Relaxed structures from a DFT study of these cases:
- bis(ethylcyclopentadienyl)ruthenium adsorbed on a full inhibitor layer of bis(dimethylamino)dimethylsilane (bound by SiMe2(NMe2)2 → SiC4H12N* + C2H6N*; 1.3 per nm²), less one molecule per cell, on bare W(110)
- the reaction [C2H6N]* + Ru(EtCp)2 → EtCp* + [C2H6N]Ru(EtCp) (Ru(EtCp)2 = bis(ethylcyclopentadienyl)ruthenium) at a full inhibitor layer of bis(dimethylamino)dimethylsilane (bound by SiMe2(NMe2)2 → SiC4H12N* + C2H6N*; 1.3 per nm²) on bare W(110)
- the reaction Ru(EtCp)2 → C14H17Ru* + H* (by C-H scission; Ru(EtCp)2 = bis(ethylcyclopentadienyl)ruthenium) at a full inhibitor layer of bis(dimethylamino)dimethylsilane (bound by SiMe2(NMe2)2 → SiC4H12N* + C2H6N*; 1.3 per nm²), less one molecule per cell, on bare W(110)
- the reaction Ru(EtCp)2 → Ru(EtCp)* + EtCp* (Ru(EtCp)2 = bis(ethylcyclopentadienyl)ruthenium) at a full inhibitor layer of bis(dimethylamino)dimethylsilane (bound by SiMe2(NMe2)2 → SiC4H12N* + C2H6N*; 1.3 per nm²) on bare W(110)
- the reaction Ru(EtCp)2 → C14H17Ru* + H* (by C-H scission; Ru(EtCp)2 = bis(ethylcyclopentadienyl)ruthenium) at a full inhibitor layer of bis(dimethylamino)dimethylsilane (bound by SiMe2(NMe2)2 → SiC4H12N* + C2H6N*; 1.3 per nm²) on bare W(110)
- bis(ethylcyclopentadienyl)ruthenium adsorbed on a full inhibitor layer of bis(dimethylamino)dimethylsilane (bound by SiMe2(NMe2)2 → SiC4H12N* + C2H6N*; 1.3 per nm²) on bare W(110)

They can include metastable forms and reference structures, such as a clean host or a free molecule. Learned potentials proposed many of the starting structures, and made any amorphous part.

A slab (C12H36N4Si2W84), relaxed in r2SCAN+rVV10 with the first 42 atoms held:
138
Lattice="12.9382 0 0 -5.9863 11.47 0 0 0 25" pbc="T T F"
W 3.862 0.273 6
W 11.586 0.819 6
W 6.373 1.365 6
W 1.159 1.912 6
W 8.883 2.458 6
W 3.669 3.004 6
W -1.545 3.55 6
W 6.179 4.096 6
W 0.965 4.643 6
W 8.69 5.189 6
W 3.476 5.735 6
W -1.738 6.281 6
W 5.986 6.827 6
W 0.772 7.374 6
W 8.497 7.92 6
W 3.283 8.466 6
W -1.931 9.012 6
W 5.793 9.558 6
W 0.579 10.104 6
W -4.635 10.651 6
W 3.09 11.197 6
W 0 0 8.235
W 7.724 0.546 8.235
W 2.51 1.092 8.235
W 10.235 1.639 8.235
W 5.021 2.185 8.235
W -0.193 2.731 8.235
W 7.531 3.277 8.235
W 2.317 3.823 8.235
W 10.042 4.37 8.235
W 4.828 4.916 8.235
W -0.386 5.462 8.235
W 7.338 6.008 8.235
W 2.124 6.554 8.235
W -3.09 7.101 8.235
W 4.635 7.647 8.235
W -0.579 8.193 8.235
W 7.145 8.739 8.235
W 1.931 9.285 8.235
W -3.283 9.832 8.235
W 4.441 10.378 8.235
W -0.772 10.924 8.235
W 3.868 0.266 10.449
W 11.572 0.809 10.464
W 6.371 1.361 10.474
W 1.161 1.934 10.456
W 8.881 2.452 10.471
W 3.676 3.002 10.502
W -1.543 3.557 10.454
W 6.177 4.103 10.493
W 0.978 4.64 10.461
W 8.7 5.198 10.466
W 3.468 5.712 10.492
W -1.732 6.287 10.464
W 5.98 6.822 10.478
W 0.784 7.387 10.48
W 8.489 7.91 10.47
W 3.292 8.485 10.495
W -1.944 9.004 10.453
W 5.785 9.557 10.456
W 0.582 10.092 10.494
W -4.638 10.657 10.461
W 3.073 11.174 10.512
W 0.026 0.004 12.573
W 2.5 1.079 12.648
W 10.246 1.671 12.59
W -0.179 2.733 12.579
W 7.547 3.26 12.58
W 10.044 4.408 12.61
W -0.376 5.456 12.599
W 2.148 6.523 12.589
W -3.104 7.098 12.645
W 4.609 7.689 12.596
W 7.127 8.746 12.604
W -3.3 9.814 12.605
W -0.805 10.941 12.57
W 7.703 0.546 12.714
W 5.023 2.182 12.675
W 4.892 4.889 12.737
W 7.329 6.059 12.713
W -0.577 8.153 12.678
W 2.344 3.822 12.824
W 4.443 10.409 12.789
W 1.908 9.299 12.862
N 6.225 5.461 14.491
N 0.301 8.644 14.538
H 7.503 1.35 14.744
H 7.269 3.604 14.791
H -0.512 10.605 14.79
H 10.259 1.606 14.892
H 1.142 6.749 14.926
H 5.028 7.158 14.929
Si 2.925 1.933 14.976
Si 2.808 10.512 14.997
N 4.618 10.963 14.985
H 5.495 2.238 15.094
N 2.277 3.671 15.112
H 11.942 1.101 15.183
H 0.276 2.98 15.216
C 6.935 4.499 15.345
C -0.451 9.634 15.317
C 10.899 0.862 15.404
C 5.808 6.543 15.397
C 0.53 7.5 15.434
H 6.553 10.241 15.408
C 7.887 0.636 15.513
H 4.141 4.554 15.485
H 0.478 4.703 15.533
H -1.469 9.282 15.515
H 5.266 9.049 15.592
C 4.657 1.935 15.739
C 0.925 3.72 15.694
H 2.768 5.631 15.735
H -0.422 7.02 15.697
H 6.65 7.189 15.671
H 7.83 4.959 15.781
C 5.524 10.088 15.753
C 3.123 4.605 15.865
H 4.848 0.901 16.035
H 7.004 0.343 16.079
H 0.93 0.878 16.151
H 8.511 1.261 16.158
H 6.292 4.128 16.153
C 2.004 0.946 16.314
H 5.372 6.13 16.319
H 0.035 9.856 16.275
H -3.586 11.397 16.293
H 1.035 7.801 16.355
H 10.719 0.992 16.481
H 4.713 2.555 16.64
H 3.197 8.566 16.597
C 2.777 9.572 16.652
H 0.96 3.507 16.771
H 5.47 10.317 16.824
H 3.115 4.36 16.936
H 1.773 9.499 17.061
H 2.186 1.364 17.312
H 3.366 10.15 17.371

A slab (C26H54N4RuSi2W84), relaxed in r2SCAN+rVV10 with the first 42 atoms held:
171
Lattice="12.9382 0 0 -5.9863 11.47 0 0 0 30" pbc="T T F"
W 3.862 0.273 6
W 11.586 0.819 6
W 6.373 1.365 6
W 1.159 1.912 6
W 8.883 2.458 6
W 3.669 3.004 6
W -1.545 3.55 6
W 6.179 4.096 6
W 0.965 4.643 6
W 8.69 5.189 6
W 3.476 5.735 6
W -1.738 6.281 6
W 5.986 6.827 6
W 0.772 7.374 6
W 8.497 7.92 6
W 3.283 8.466 6
W -1.931 9.012 6
W 5.793 9.558 6
W 0.579 10.104 6
W -4.635 10.651 6
W 3.09 11.197 6
W 0 0 8.235
W 7.724 0.546 8.235
W 2.51 1.092 8.235
W 10.235 1.639 8.235
W 5.021 2.185 8.235
W -0.193 2.731 8.235
W 7.531 3.277 8.235
W 2.317 3.823 8.235
W 10.042 4.37 8.235
W 4.828 4.916 8.235
W -0.386 5.462 8.235
W 7.338 6.008 8.235
W 2.124 6.554 8.235
W -3.09 7.101 8.235
W 4.635 7.647 8.235
W -0.579 8.193 8.235
W 7.145 8.739 8.235
W 1.931 9.285 8.235
W -3.283 9.832 8.235
W 4.441 10.378 8.235
W -0.772 10.924 8.235
W -1.542 3.549 10.444
W 5.776 9.559 10.443
W 3.869 0.263 10.452
W 11.575 0.806 10.46
W 6.371 1.365 10.47
W 1.164 1.929 10.455
W 8.889 2.476 10.477
W 3.671 2.997 10.498
W 6.178 4.107 10.485
W 0.98 4.638 10.457
W 8.697 5.21 10.471
W 3.474 5.71 10.477
W -1.737 6.263 10.469
W 5.986 6.835 10.485
W 0.778 7.385 10.468
W 8.498 7.914 10.501
W 3.287 8.487 10.484
W -1.948 8.995 10.462
W 0.579 10.1 10.486
W -4.645 10.647 10.474
W 3.068 11.183 10.498
W 0.005 0.011 12.574
W 10.257 1.651 12.567
W -0.16 2.73 12.561
W 7.552 3.312 12.569
W -0.361 5.444 12.569
W 2.143 6.529 12.567
W 4.606 7.684 12.586
W -0.521 8.137 12.648
W -0.804 10.932 12.569
W 7.699 0.563 12.723
W 2.488 1.068 12.677
W 5.015 2.176 12.657
W 4.889 4.877 12.71
W -3.085 7.097 12.723
W 7.124 8.772 12.699
W -3.281 9.844 12.687
W 2.351 3.815 12.81
W 10.048 4.372 12.774
W 7.304 6.09 12.754
W 1.903 9.334 12.83
W 4.434 10.388 12.757
H -1.63 4.017 14.304
H 7.632 1.665 14.548
N 6.076 5.45 14.467
N 0.58 8.468 14.465
H 1.4 6.501 14.584
Ru 8.638 8.192 14.561
H 7.212 3.673 14.812
H 4.728 7.053 14.796
H 10.588 1.467 14.911
H 5.452 2.208 14.932
Si 2.633 10.64 14.947
Si 2.862 1.896 15.039
C 10.521 4.585 14.97
N 4.458 10.821 14.965
N 2.286 3.661 15.062
H -1.235 6.474 15.149
H -0.167 10.359 15.096
H 0.273 2.993 15.195
C 1.23 7.403 15.22
H 12.089 0.631 15.299
C 7.861 0.875 15.31
C 6.837 4.56 15.349
C 5.534 6.508 15.32
H -1.262 8.989 15.304
H 6.021 9.473 15.298
H 0.5 4.738 15.372
C -0.228 9.299 15.379
C 11.004 0.604 15.45
H 4.168 4.448 15.481
C 4.659 1.886 15.635
C 0.926 3.771 15.611
H 6.307 7.213 15.611
H 2.183 7.723 15.645
C -1.665 5.625 15.665
H 4.429 8.842 15.681
C 5.06 9.726 15.732
H -2.668 10.32 15.68
H 6.931 0.711 15.847
H 7.712 5.077 15.753
H 2.84 5.57 15.778
H 4.871 0.84 15.873
H 9.501 2.821 15.904
C 3.155 4.53 15.858
H -5.287 10.681 15.888
H 8.559 1.368 15.988
C 10.114 3.69 16.043
H 0.594 7.01 16.023
C -3.363 9.591 16.063
H 6.222 4.182 16.178
H 5.067 6.089 16.22
C -4.761 9.801 16.208
H 0.09 9.199 16.418
H 10.787 0.756 16.519
H 4.813 2.473 16.546
C -3.06 8.327 16.648
H 0.991 1.209 16.67
C 2.073 1.331 16.682
H 0.925 3.659 16.701
H -2.087 7.885 16.75
H 5.179 10.018 16.781
C 2.418 10.086 16.785
H 3.13 4.239 16.918
C 7.645 8.679 16.873
H 2.513 0.402 17.038
C -1.603 5.344 17.003
H 2.614 9.048 17.047
C 10.605 4.128 17.248
C 8.684 7.763 17.152
H 6.623 8.543 17.18
H 1.436 10.355 17.164
H 3.138 10.7 17.337
H 2.31 2.103 17.423
H 8.722 5.637 17.407
H -1.126 5.945 17.77
H 6.384 6.334 18.038
C 8.55 6.536 18.001
H -0.776 2.168 18.455
H 9.697 2.662 18.488
C 10.429 3.472 18.578
C 7.22 6.421 18.734
H 9.365 6.544 18.732
C -1.193 2.918 19.131
H -0.451 3.712 19.236
H 10.013 4.186 19.301
H 7.212 5.533 19.367
H 7.035 7.291 19.369
H 11.605 2.456 20.111

A slab (C20H36N2RuSiW84), relaxed in r2SCAN+rVV10 with the first 42 atoms held:
144
Lattice="12.9382 0 0 -5.9863 11.47 0 0 0 27.5" pbc="T T F"
W 3.862 0.273 6
W 11.586 0.819 6
W 6.373 1.365 6
W 1.159 1.912 6
W 8.883 2.458 6
W 3.669 3.004 6
W -1.545 3.55 6
W 6.179 4.096 6
W 0.965 4.643 6
W 8.69 5.189 6
W 3.476 5.735 6
W -1.738 6.281 6
W 5.986 6.827 6
W 0.772 7.374 6
W 8.497 7.92 6
W 3.283 8.466 6
W -1.931 9.012 6
W 5.793 9.558 6
W 0.579 10.104 6
W -4.635 10.651 6
W 3.09 11.197 6
W 0 0 8.235
W 7.724 0.546 8.235
W 2.51 1.092 8.235
W 10.235 1.639 8.235
W 5.021 2.185 8.235
W -0.193 2.731 8.235
W 7.531 3.277 8.235
W 2.317 3.823 8.235
W 10.042 4.37 8.235
W 4.828 4.916 8.235
W -0.386 5.462 8.235
W 7.338 6.008 8.235
W 2.124 6.554 8.235
W -3.09 7.101 8.235
W 4.635 7.647 8.235
W -0.579 8.193 8.235
W 7.145 8.739 8.235
W 1.931 9.285 8.235
W -3.283 9.832 8.235
W 4.441 10.378 8.235
W -0.772 10.924 8.235
W 1.145 1.941 10.446
W -1.565 3.561 10.442
W 0.802 7.377 10.436
W 3.856 0.261 10.508
W 11.576 0.808 10.476
W 6.375 1.353 10.501
W 8.876 2.436 10.476
W 3.66 2.986 10.475
W 6.186 4.09 10.485
W 0.955 4.649 10.463
W 8.681 5.18 10.48
W 3.48 5.715 10.466
W -1.726 6.303 10.466
W 5.996 6.827 10.467
W 8.497 7.928 10.484
W 3.31 8.475 10.468
W -1.925 9.025 10.496
W 5.797 9.549 10.465
W 0.586 10.093 10.462
W -4.634 10.675 10.479
W 3.083 11.186 10.482
W 10.252 1.642 12.596
W -0.207 2.711 12.626
W 10.079 4.368 12.594
W 4.808 4.897 12.598
W -0.381 5.503 12.569
W 2.12 6.585 12.601
W -3.099 7.077 12.625
W 4.651 7.62 12.604
W 7.144 8.713 12.625
W 6.918 11.436 12.572
W 7.756 0.572 12.727
W 2.416 1.16 12.712
W 4.999 2.187 12.68
W 7.503 3.285 12.698
W 2.295 3.881 12.711
W 7.387 5.995 12.725
W -0.531 8.224 12.728
W 1.955 9.281 12.653
W -0.699 10.911 12.699
W -3.322 9.852 12.809
W 4.462 10.37 12.778
Ru 3.877 0.289 14.504
C 1.291 2.671 14.454
N 7.508 4.596 14.457
C -2.536 8.321 14.467
H 0.145 2.631 14.599
H -2.868 7.248 14.653
H 7.642 1.376 14.813
H 5.41 4.483 14.836
H 9.645 4.649 14.778
C -1.105 8.657 14.798
Si 2.608 10.359 14.889
C 1.931 3.886 14.989
N 4.45 10.53 15.047
C 1.99 1.512 15.118
H 1.344 4.787 15.131
C -3.408 9.321 15.102
H 10.496 1.18 15.188
C 8.689 4.604 15.33
H 1.359 0.687 15.443
C 6.367 4.524 15.376
H -0.593 7.897 15.404
H 4.747 8.452 15.362
H -4.405 9.035 15.419
H 12.032 0.36 15.483
C 7.866 0.539 15.519
H 6.188 9.455 15.545
C -1.219 9.98 15.491
C 10.951 0.295 15.647
C 5.111 9.408 15.739
C -2.579 10.205 15.934
H 6.913 0.329 16.007
C 2.897 3.491 15.975
H 6.404 3.61 15.987
H 8.712 3.701 15.954
H 6.35 5.399 16.039
H 8.693 5.489 15.983
C 2.933 2.117 16.059
H 2.649 8.18 16.137
H -0.39 10.312 16.103
H 8.549 0.989 16.245
H 3.951 5.308 16.285
H 1.096 8.975 16.314
C 2.17 9.148 16.286
H 10.755 0.316 16.729
H 3.489 1.574 16.813
H 4.931 9.461 16.821
C 3.559 4.475 16.879
H 2.477 9.553 17.257
C -2.998 10.553 17.346
H 4.405 4.009 17.391
H 1.743 5.544 17.422
H -3.768 11.334 17.355
H -3.485 9.666 17.771
H 4.719 0.317 17.859
C 2.578 5.04 17.913
C -1.845 10.951 18.261
H -1.151 10.118 18.395
H 2.169 4.243 18.537
H 3.073 5.767 18.56
H -2.213 11.245 19.245

A slab (C20H36N2RuSiW84), relaxed in r2SCAN+rVV10 with the first 42 atoms held:
144
Lattice="12.9382 0 0 -5.9863 11.47 0 0 0 27.5" pbc="T T F"
W 3.862 0.273 6
W 11.586 0.819 6
W 6.373 1.365 6
W 1.159 1.912 6
W 8.883 2.458 6
W 3.669 3.004 6
W -1.545 3.55 6
W 6.179 4.096 6
W 0.965 4.643 6
W 8.69 5.189 6
W 3.476 5.735 6
W -1.738 6.281 6
W 5.986 6.827 6
W 0.772 7.374 6
W 8.497 7.92 6
W 3.283 8.466 6
W -1.931 9.012 6
W 5.793 9.558 6
W 0.579 10.104 6
W -4.635 10.651 6
W 3.09 11.197 6
W 0 0 8.235
W 7.724 0.546 8.235
W 2.51 1.092 8.235
W 10.235 1.639 8.235
W 5.021 2.185 8.235
W -0.193 2.731 8.235
W 7.531 3.277 8.235
W 2.317 3.823 8.235
W 10.042 4.37 8.235
W 4.828 4.916 8.235
W -0.386 5.462 8.235
W 7.338 6.008 8.235
W 2.124 6.554 8.235
W -3.09 7.101 8.235
W 4.635 7.647 8.235
W -0.579 8.193 8.235
W 7.145 8.739 8.235
W 1.931 9.285 8.235
W -3.283 9.832 8.235
W 4.441 10.378 8.235
W -0.772 10.924 8.235
W 1.147 1.941 10.447
W -1.563 3.561 10.442
W 0.801 7.376 10.437
W 3.858 0.261 10.507
W 11.575 0.81 10.476
W 6.374 1.353 10.501
W 8.875 2.435 10.475
W 3.658 2.988 10.481
W 6.185 4.091 10.485
W 0.956 4.648 10.466
W 8.68 5.178 10.476
W 3.48 5.716 10.467
W -1.724 6.302 10.464
W 5.996 6.827 10.466
W 8.495 7.927 10.482
W 3.31 8.477 10.468
W -1.924 9.023 10.492
W 5.798 9.549 10.466
W 0.586 10.093 10.464
W -4.635 10.674 10.476
W 3.084 11.186 10.481
W 10.253 1.642 12.594
W -0.201 2.715 12.629
W 10.082 4.366 12.591
W 4.806 4.897 12.598
W -0.375 5.5 12.573
W 2.118 6.586 12.597
W -3.096 7.066 12.613
W 4.65 7.623 12.603
W 7.145 8.712 12.627
W 6.917 11.437 12.569
W 7.749 0.577 12.731
W 2.419 1.148 12.708
W 4.998 2.188 12.683
W 7.503 3.29 12.694
W 2.303 3.876 12.724
W 7.383 5.996 12.724
W -0.536 8.226 12.733
W 1.95 9.285 12.653
W -0.71 10.915 12.704
W -3.322 9.849 12.798
W 4.459 10.373 12.778
C -2.527 8.296 14.44
Ru 3.858 0.301 14.522
C 1.295 2.647 14.461
N 7.508 4.604 14.457
H 0.145 2.652 14.601
H -2.835 7.216 14.633
H 7.626 1.421 14.776
H 9.645 4.665 14.773
C -1.113 8.668 14.807
H 5.409 4.473 14.853
Si 2.595 10.395 14.878
C 1.981 3.812 15.046
C -3.449 9.279 15.042
N 4.436 10.553 15.047
C 1.926 1.443 15.104
H 1.475 4.766 15.134
H 10.492 1.203 15.179
C 8.691 4.616 15.328
H 1.265 0.623 15.374
C 6.374 4.511 15.382
H -0.584 7.917 15.408
H 4.725 8.474 15.37
H -4.427 8.934 15.363
H 12.019 0.377 15.5
C 7.848 0.583 15.484
C -1.28 9.981 15.509
C 10.935 0.318 15.648
H 6.167 9.476 15.563
C 5.089 9.43 15.749
H 3.721 6.006 15.784
C -2.661 10.186 15.891
H 6.894 0.372 15.967
C 2.893 3.353 16.04
H 6.432 3.583 15.971
H 8.718 3.712 15.95
H 8.693 5.5 15.981
C 2.881 1.967 16.072
H 6.356 5.372 16.064
H 8.53 1.035 16.209
H 2.628 8.249 16.165
H -0.492 10.318 16.178
H 1.069 9.039 16.308
C 2.142 9.215 16.289
H 10.724 0.345 16.727
C 3.408 5.723 16.793
H 4.9 9.486 16.829
H 3.336 1.39 16.867
H 2.36 6.012 16.904
C 3.592 4.231 17.032
H 4.654 3.978 17.067
H 2.439 9.642 17.254
C -3.099 10.467 17.306
H -4.054 11.005 17.329
H 3.988 6.309 17.51
H -3.989 8.515 17.688
H -2.364 11.111 17.799
H 3.211 3.974 18.029
H -2.281 8.626 18.116
C -3.228 9.171 18.115
H -3.504 9.381 19.151

A slab (C20H36N2RuSiW84), relaxed in r2SCAN+rVV10 with the first 42 atoms held:
144
Lattice="12.9382 0 0 -5.9863 11.47 0 0 0 27.5" pbc="T T F"
W 3.862 0.273 6
W 11.586 0.819 6
W 6.373 1.365 6
W 1.159 1.912 6
W 8.883 2.458 6
W 3.669 3.004 6
W -1.545 3.55 6
W 6.179 4.096 6
W 0.965 4.643 6
W 8.69 5.189 6
W 3.476 5.735 6
W -1.738 6.281 6
W 5.986 6.827 6
W 0.772 7.374 6
W 8.497 7.92 6
W 3.283 8.466 6
W -1.931 9.012 6
W 5.793 9.558 6
W 0.579 10.104 6
W -4.635 10.651 6
W 3.09 11.197 6
W 0 0 8.235
W 7.724 0.546 8.235
W 2.51 1.092 8.235
W 10.235 1.639 8.235
W 5.021 2.185 8.235
W -0.193 2.731 8.235
W 7.531 3.277 8.235
W 2.317 3.823 8.235
W 10.042 4.37 8.235
W 4.828 4.916 8.235
W -0.386 5.462 8.235
W 7.338 6.008 8.235
W 2.124 6.554 8.235
W -3.09 7.101 8.235
W 4.635 7.647 8.235
W -0.579 8.193 8.235
W 7.145 8.739 8.235
W 1.931 9.285 8.235
W -3.283 9.832 8.235
W 4.441 10.378 8.235
W -0.772 10.924 8.235
W 0.802 7.365 10.443
W 3.861 0.257 10.491
W 11.572 0.816 10.474
W 6.367 1.363 10.5
W 1.154 1.931 10.451
W 8.877 2.442 10.48
W 3.658 2.98 10.488
W -1.556 3.566 10.454
W 6.186 4.09 10.485
W 0.956 4.64 10.476
W 8.688 5.188 10.488
W 3.479 5.71 10.467
W -1.728 6.299 10.484
W 5.99 6.825 10.465
W 8.495 7.915 10.484
W 3.307 8.473 10.463
W -1.926 9.017 10.495
W 5.789 9.552 10.459
W 0.59 10.105 10.463
W -4.647 10.674 10.451
W 3.08 11.192 10.482
W 6.926 11.425 12.55
W 10.253 1.651 12.595
W -0.181 2.723 12.635
W 10.09 4.396 12.602
W 4.799 4.892 12.583
W -0.388 5.492 12.639
W 2.122 6.585 12.605
W 4.627 7.637 12.603
W 7.106 8.701 12.611
W 1.977 9.308 12.648
W 7.738 0.581 12.731
W 2.451 1.102 12.711
W 4.985 2.142 12.676
W 7.484 3.278 12.691
W 2.325 3.818 12.725
W 7.381 6.003 12.73
W -3.133 7.095 12.697
W -0.495 8.239 12.692
W -3.382 9.818 12.679
W -0.731 10.927 12.686
W 4.457 10.386 12.786
H 0.445 6.761 13.785
C 1.388 2.501 14.418
N 7.45 4.603 14.45
C -1.305 9.289 14.394
C -2.725 8.708 14.451
H 0.256 2.595 14.617
H -2.749 7.573 14.674
Ru -2.319 11.369 14.695
H 7.681 1.383 14.817
H 5.332 4.547 14.8
H 9.575 4.643 14.81
Si 2.633 10.38 14.885
C 1.881 1.177 15.033
H 10.36 1.289 15.131
C 2.19 3.546 15.096
N 4.463 10.634 15.055
H 1.862 4.579 15.168
H 1.084 0.48 15.283
C 6.29 4.525 15.345
C 8.613 4.61 15.348
H 4.937 8.595 15.406
C 7.837 0.53 15.526
H 11.947 0.585 15.458
C 10.875 0.45 15.617
C -3.278 9.522 15.584
H 6.273 9.722 15.599
C -1.02 9.887 15.686
C 5.202 9.584 15.78
H 6.847 0.339 15.938
H 6.292 3.582 15.908
H -4.318 9.484 15.891
H 8.616 3.71 15.978
H 8.609 5.5 15.993
H 1.257 8.63 16.041
C 2.875 1.547 16.054
C 3.023 2.957 16.051
H 6.289 5.367 16.05
H 2.955 8.243 16.118
H -0.044 10.142 16.054
C 2.243 9.063 16.2
H 8.475 0.963 16.303
C -2.223 9.957 16.444
H 10.667 0.494 16.696
H 4.023 4.702 16.753
H 4.998 9.639 16.857
H 2.986 1.018 16.991
C 3.718 3.722 17.129
H 2.291 9.476 17.215
H 4.624 3.193 17.439
H 4.98 0.558 17.843
C -2.345 10.318 17.89
H 1.917 4.49 18.071
H -3.291 10.847 18.06
C 2.805 3.919 18.347
H -0.25 10.538 18.401
C -1.171 11.124 18.434
H -2.438 9.385 18.459
H 2.474 2.958 18.745
H 3.328 4.456 19.14
H -1.343 11.415 19.471
